Relaxed structures: Pm-3m LaZn(111) on Im-3m W(111)

3 cells of LaZn(111) on 4 of W(111), with [11-2] along [10-1]; the film is strained by −2.4% and −2.4% in the plane and +2.4% along its normal. The learned potential PET-MAD placed the film on the substrate, for up to three pairs of terminations. DFT then relaxed up to 6 Å on each side of the interface, with the rest of the substrate held and the rest of the film rigid, and the same atoms of each slab alone.

The interface (18 La, 52 W and 18 Zn atoms), relaxed in r2SCAN+rVV10:
88
Lattice="8.9346 0 0 -4.4673 7.7376 0 0 0 38.4" pbc="T T F"
W -2.229 3.865 7.585
W 2.238 3.865 7.585
W -4.463 7.734 7.585
W 0.005 7.734 7.585
W 2.24 1.286 8.315
W 6.708 1.286 8.315
W 0.007 5.154 8.315
W 4.474 5.154 8.315
W 0.004 2.573 9.102
W 4.471 2.573 9.102
W -2.229 6.442 9.102
W 2.238 6.442 9.102
W -2.23 3.867 10.072
W 2.238 3.867 10.072
W -4.463 7.735 10.072
W 0.004 7.735 10.072
W 2.237 1.288 10.988
W 6.704 1.288 10.988
W 0.003 5.157 10.988
W 4.47 5.157 10.988
W 0.002 2.579 11.898
W 4.469 2.579 11.898
W -2.232 6.447 11.898
W 2.235 6.447 11.898
W 0 0 12.821
W 4.467 0 12.821
W -2.234 3.869 12.821
W 2.234 3.869 12.821
W 2.233 1.29 13.74
W 6.702 1.29 13.736
W 0.002 5.154 13.732
W 4.471 5.159 13.766
W -0.001 2.576 14.647
W -2.236 6.445 14.647
W 2.238 6.443 14.635
W 4.467 2.58 14.653
W 4.464 0.004 15.552
W 2.247 3.866 15.594
W 6.695 3.863 15.589
W 4.467 7.735 15.566
W 2.251 1.301 16.426
W 6.692 1.285 16.401
W 0.011 5.145 16.376
W 4.475 5.149 16.491
W 0.007 2.592 17.425
W -2.228 6.447 17.394
W 2.225 6.436 17.38
W 4.464 2.58 17.46
W 4.464 0.015 18.146
W 8.911 0.024 18.139
W 6.711 3.837 18.239
W 2.258 3.883 18.256
Zn -0.088 5.252 18.945
Zn 6.76 1.217 19.049
Zn 2.147 1.17 19.075
La 4.676 5.535 19.861
Zn 1.728 6.529 20.058
La -0.048 2.837 20.61
La 4.457 1.818 20.747
Zn 1.512 0.568 21.572
Zn 6.291 3.817 21.762
La -0.858 6.243 21.835
La 2.748 3.896 22.205
La 7.384 0.635 22.384
Zn 5.048 6.125 23.163
Zn -0.105 3.651 23.619
Zn 4.419 1.025 23.703
La 1.513 1.01 24.626
La 5.98 3.589 24.626
La 1.513 6.168 24.626
Zn 7.469 1.01 25.73
Zn 3.002 3.589 25.73
Zn -1.465 6.168 25.73
La 4.49 1.006 26.77
La 0.023 3.585 26.77
La 4.49 6.164 26.77
Zn 1.517 1.007 27.943
Zn 5.984 3.587 27.943
Zn 1.517 6.166 27.943
La 7.473 1.001 28.966
La 3.006 3.58 28.966
La -1.461 6.159 28.966
Zn 4.498 0.996 30.076
Zn 0.031 3.575 30.076
Zn 4.498 6.154 30.076
La 1.52 0.989 31.054
La 5.987 3.568 31.054
La 1.52 6.147 31.054

The strained slab of Pm-3m LaZn(111) alone (18 La and 18 Zn atoms), relaxed in r2SCAN+rVV10:
36
Lattice="8.9346 0 0 -4.4673 7.7376 0 0 0 25.6" pbc="T T F"
Zn 7.207 1.57 7.006
Zn 3.644 3.622 7.006
Zn -1.729 5.687 6.992
La 4.289 0.624 7.581
La 0.519 3.605 7.563
La 4.277 6.588 7.565
Zn 6.013 3.615 8.16
Zn 1.52 1.006 9.007
Zn 1.53 6.157 9.014
La 7.356 1.217 9.931
La 3.262 3.576 9.932
La -1.537 6.024 9.931
Zn 0.241 3.593 10.803
Zn 4.407 6.343 10.804
Zn 4.412 0.844 10.865
La 1.53 1.014 12.089
La 5.997 3.594 12.089
La 1.53 6.173 12.089
Zn 7.486 1.014 13.193
Zn 3.019 3.594 13.193
Zn -1.448 6.173 13.193
La 4.507 1.01 14.232
La 0.04 3.589 14.232
La 4.507 6.169 14.232
Zn 1.534 1.012 15.406
Zn 6.002 3.591 15.406
Zn 1.534 6.17 15.406
La 7.49 1.006 16.429
La 3.023 3.585 16.429
La -1.444 6.164 16.429
Zn 4.515 1.001 17.539
Zn 0.048 3.58 17.539
Zn 4.515 6.159 17.539
La 1.537 0.993 18.517
La 6.004 3.573 18.517
La 1.537 6.152 18.517

The interface (18 La, 52 W and 18 Zn atoms), relaxed in r2SCAN+rVV10:
88
Lattice="8.9346 0 0 -4.4673 7.7376 0 0 0 38.4" pbc="T T F"
W -2.229 3.865 7.477
W 2.238 3.865 7.477
W -4.463 7.734 7.477
W 0.005 7.734 7.477
W 2.24 1.286 8.208
W 6.708 1.286 8.208
W 0.007 5.154 8.208
W 4.474 5.154 8.208
W 0.004 2.573 8.995
W 4.471 2.573 8.995
W -2.229 6.442 8.995
W 2.238 6.442 8.995
W -2.23 3.867 9.965
W 2.238 3.867 9.965
W -4.463 7.735 9.965
W 0.004 7.735 9.965
W 2.237 1.288 10.881
W 6.704 1.288 10.881
W 0.003 5.157 10.881
W 4.47 5.157 10.881
W 0.002 2.579 11.791
W 4.469 2.579 11.791
W -2.232 6.447 11.791
W 2.235 6.447 11.791
W 0 0 12.714
W 4.467 0 12.714
W -2.234 3.869 12.714
W 2.234 3.869 12.714
W 2.239 1.292 13.641
W 6.706 1.287 13.643
W -0.002 5.154 13.641
W 4.47 5.157 13.626
W 0.004 2.575 14.538
W 4.477 2.579 14.532
W -2.233 6.45 14.53
W 2.238 6.44 14.531
W 0.004 7.735 15.448
W 0.007 0.006 15.457
W -2.227 3.862 15.452
W 2.23 3.868 15.454
W -0.017 5.143 16.347
W 4.477 5.151 16.313
W 2.253 1.315 16.351
W 6.737 1.258 16.351
W 0.013 2.572 17.296
W 4.495 2.589 17.279
W 2.243 6.419 17.282
W -2.249 6.458 17.277
W 6.677 3.778 18.066
W 2.203 3.935 18.074
W -4.371 7.724 18.084
W 0.02 7.723 18.053
Zn 4.497 5.135 19.024
La 6.847 0.81 19.692
La 2.603 1.629 19.685
La -0.519 5.288 19.695
Zn 0.02 2.585 20.208
La 5.647 3.187 21.341
La 2.21 5.128 21.293
La -3.377 7.157 21.327
Zn 0.02 7.707 21.254
Zn 7.184 0.126 22.835
Zn 2.98 2.362 22.826
Zn -1.266 5.349 22.827
La -0.013 2.601 23.596
La 4.435 5.236 24.036
La 4.454 0.049 24.086
Zn 1.481 0.055 24.925
Zn 5.948 2.634 24.925
Zn 1.481 5.213 24.925
La 7.438 0.055 26.029
La 2.97 2.634 26.029
La -1.497 5.213 26.029
Zn 4.465 0.054 27.16
Zn -0.002 2.633 27.16
Zn 4.465 5.213 27.16
La 1.485 0.049 28.106
La 5.952 2.628 28.106
La 1.485 5.207 28.106
Zn 7.441 0.042 29.442
Zn 2.974 2.621 29.442
Zn -1.494 5.2 29.442
La 4.462 0.039 30.532
La -0.005 2.618 30.532
La 4.462 5.197 30.532
Zn 1.483 0.04 31.025
Zn 5.95 2.619 31.025
Zn 1.483 5.198 31.025

The strained slab of Pm-3m LaZn(111) alone (18 La and 18 Zn atoms), relaxed in r2SCAN+rVV10:
36
Lattice="8.9346 0 0 -4.4673 7.7376 0 0 0 25.6" pbc="T T F"
La 7.446 0.032 7.101
La 2.979 2.611 7.101
La -1.489 5.19 7.101
Zn 4.48 0.051 8.075
Zn 0.012 2.631 8.075
Zn 4.48 5.21 8.075
La 1.5 0.048 9.235
La 5.968 2.627 9.235
La 1.5 5.207 9.235
Zn 7.455 0.045 10.248
Zn 2.988 2.625 10.248
Zn -1.479 5.204 10.248
La 4.481 0.051 11.376
La 0.014 2.631 11.376
La 4.481 5.21 11.376
Zn 1.499 0.042 12.415
Zn 5.966 2.621 12.415
Zn 1.499 5.2 12.415
La 7.455 0.042 13.519
La 2.988 2.621 13.519
La -1.48 5.2 13.519
Zn 4.482 0.041 14.65
Zn 0.015 2.62 14.65
Zn 4.482 5.199 14.65
La 1.502 0.036 15.596
La 5.969 2.615 15.596
La 1.502 5.194 15.596
Zn 7.459 0.029 16.932
Zn 2.991 2.608 16.932
Zn -1.476 5.187 16.932
La 4.48 0.026 18.022
La 0.012 2.605 18.022
La 4.48 5.184 18.022
Zn 1.5 0.027 18.515
Zn 5.968 2.606 18.515
Zn 1.5 5.185 18.515
